Relaxed surfaces of ScCrB2O6 (R-3)

Miller indices refer to the conventional cell with roughly a = 4.7 Å, c = 15.0 Å. A slab's termination, or an adsorbate's site, needn't be the most stable one. Unless it was free, the lattice is the bulk crystal's, which may come from another functional.

A (10-14) slab with NH3 added as an adsorbate (12 B, 6 Cr, 3 H, 1 N, 36 O and 6 Sc atoms, net moment 18 μB), relaxed in r2SCAN+U with the first 20 atoms held:
64
Lattice="4.6693 7.3178 0 -4.6693 7.3178 0 0 0 22.0874" pbc="T T F"
O 0.816 2.956 6.347
O -0.733 6.636 6.275
O 3.935 6.636 6.275
O 0.815 10.273 6.347
B -0.042 0.241 6.972
O -1.356 3.783 6.97
O -3.315 7.597 6.961
B -0.041 7.558 6.973
O 1.355 7.596 6.962
O -1.356 11.101 6.97
B 0.04 3.79 7.07
Sc -2.267 5.706 7.118
Sc 2.402 5.706 7.117
Cr -2.382 9.377 7.14
Cr 2.288 9.376 7.14
B 0.04 11.107 7.069
O -0.718 1.128 7.819
O -0.719 8.446 7.82
O 0.635 4.728 7.923
O 0.636 12.046 7.921
O 3.052 5.946 9.049
O -2.967 9.646 8.959
O 1.696 9.639 8.953
O -1.614 5.943 9.053
B 2.351 10.564 9.733
Sc 0.006 1.365 9.782
O -0.955 3.263 9.792
Cr 0.008 5.015 9.802
O -3.72 6.776 9.794
B -2.355 6.786 9.844
O 0.947 6.779 9.795
B 2.311 6.789 9.843
Sc -0.013 8.683 9.782
B -2.324 10.577 9.757
O -0.954 10.582 9.798
Cr -0.01 12.338 9.794
O 1.61 4.098 10.547
O 1.607 11.409 10.526
O -1.7 7.71 10.631
O 2.97 7.715 10.621
O -0.646 5.313 11.683
O -0.635 12.635 11.673
O 0.715 1.595 11.755
O 0.718 8.917 11.753
Sc -2.408 4.326 12.438
Cr -2.293 7.987 12.439
Cr 2.373 7.992 12.423
B -0.051 6.262 12.527
B -0.04 13.583 12.502
O -1.369 2.445 12.593
B 0.029 2.47 12.606
Sc 2.259 4.34 12.581
O -3.315 6.253 12.628
O 1.34 6.28 12.629
O -1.351 9.742 12.629
B 0.041 9.781 12.619
O 3.868 7.121 13.226
O 0.705 3.364 13.348
O -0.828 7.094 13.254
O 0.749 10.678 13.352
H -0.617 11.496 14.629
N -1.517 11.98 14.66
H 3.325 5.649 14.828
H 2.596 4.284 15.417

A (10-14) slab with NH3 added as an adsorbate (12 B, 6 Cr, 3 H, 1 N, 36 O and 6 Sc atoms, net moment 18 μB), relaxed in r2SCAN+U with the first 20 atoms held:
64
Lattice="4.6693 7.3178 0 -4.6693 7.3178 0 0 0 22.0874" pbc="T T F"
O 0.816 2.956 6.347
O -0.733 6.636 6.275
O 3.935 6.636 6.275
O 0.815 10.273 6.347
B -0.042 0.241 6.972
O -1.356 3.783 6.97
O -3.315 7.597 6.961
B -0.041 7.558 6.973
O 1.355 7.596 6.962
O -1.356 11.101 6.97
B 0.04 3.79 7.07
Sc -2.267 5.706 7.118
Sc 2.402 5.706 7.117
Cr -2.382 9.377 7.14
Cr 2.288 9.376 7.14
B 0.04 11.107 7.069
O -0.718 1.128 7.819
O -0.719 8.446 7.82
O 0.635 4.728 7.923
O 0.636 12.046 7.921
O -2.973 9.638 8.95
O 1.692 9.63 8.955
O -1.622 5.95 9.055
O 3.052 5.955 9.052
B -2.322 10.566 9.728
B 2.343 10.557 9.733
Sc 0.004 1.357 9.793
O -0.961 3.261 9.796
Cr -0.014 5.026 9.785
O -3.721 6.781 9.798
O 0.946 6.781 9.795
B 2.31 6.797 9.845
Sc -0.032 8.669 9.807
O -0.959 10.586 9.791
Cr -0.004 12.343 9.785
B -2.35 6.805 9.861
O 1.6 4.094 10.514
O 1.599 11.404 10.525
O -1.704 7.72 10.646
O 2.966 7.716 10.637
O -0.637 5.31 11.664
O -0.664 12.628 11.661
O 0.708 1.623 11.77
O 0.709 8.915 11.787
Sc -2.406 4.334 12.441
Sc 2.25 4.326 12.427
Cr 2.368 7.98 12.443
B -0.045 6.244 12.525
B -0.054 13.549 12.514
O -1.369 2.441 12.639
B 0.024 2.503 12.607
O -3.332 6.224 12.596
O 1.357 6.255 12.61
Cr -2.327 7.992 12.552
B 0.041 9.815 12.633
O -1.352 9.797 12.65
O 0.703 3.426 13.332
O -0.807 7.05 13.283
O 3.854 7.07 13.261
O 0.748 10.725 13.337
H -3.942 7.812 14.532
N -3.023 8.255 14.487
H -3.122 9.24 14.716
H -2.38 7.8 15.124

A (10-14) slab (12 B, 6 Cr, 36 O and 6 Sc atoms, net moment 18 μB), relaxed in r2SCAN+U with the first 20 atoms held:
60
Lattice="4.6693 7.3178 0 -4.6693 7.3178 0 0 0 22.0874" pbc="T T F"
O 0.816 2.956 6.347
O -0.733 6.636 6.275
O 3.935 6.636 6.275
O 0.815 10.273 6.347
B -0.042 0.241 6.972
O -1.356 3.783 6.97
O -3.315 7.597 6.961
B -0.041 7.558 6.973
O 1.355 7.596 6.962
O -1.356 11.101 6.97
B 0.04 3.79 7.07
Sc -2.267 5.706 7.118
Sc 2.402 5.706 7.117
Cr -2.382 9.377 7.14
Cr 2.288 9.376 7.14
B 0.04 11.107 7.069
O -0.718 1.128 7.819
O -0.719 8.446 7.82
O 0.635 4.728 7.923
O 0.636 12.046 7.921
O -2.973 9.641 8.955
O 1.696 9.641 8.955
O -1.621 5.947 9.054
O 3.051 5.948 9.052
B -2.321 10.566 9.739
B 2.348 10.566 9.74
Sc -0.007 1.361 9.792
O -0.957 3.264 9.793
Cr -0.006 5.021 9.792
O -3.726 6.779 9.792
B -2.362 6.792 9.846
O 0.945 6.778 9.792
B 2.31 6.792 9.845
Sc -0.007 8.678 9.793
O -0.957 10.581 9.793
Cr -0.006 12.338 9.793
O 1.607 4.093 10.531
O 1.606 11.409 10.534
O -1.709 7.718 10.629
O 2.962 7.717 10.63
O -0.645 5.313 11.665
O -0.65 12.629 11.667
O 0.713 1.604 11.761
O 0.707 8.91 11.766
Cr -2.298 7.981 12.444
Cr 2.372 7.982 12.445
Sc -2.413 4.333 12.468
Sc 2.253 4.331 12.465
B -0.05 6.249 12.519
B -0.051 13.57 12.514
O -1.365 2.445 12.616
B 0.031 2.487 12.61
O -3.323 6.257 12.605
O 1.347 6.256 12.617
O -1.364 9.762 12.624
B 0.032 9.8 12.614
O -0.827 7.081 13.241
O 3.849 7.091 13.237
O 0.719 3.407 13.313
O 0.727 10.718 13.313
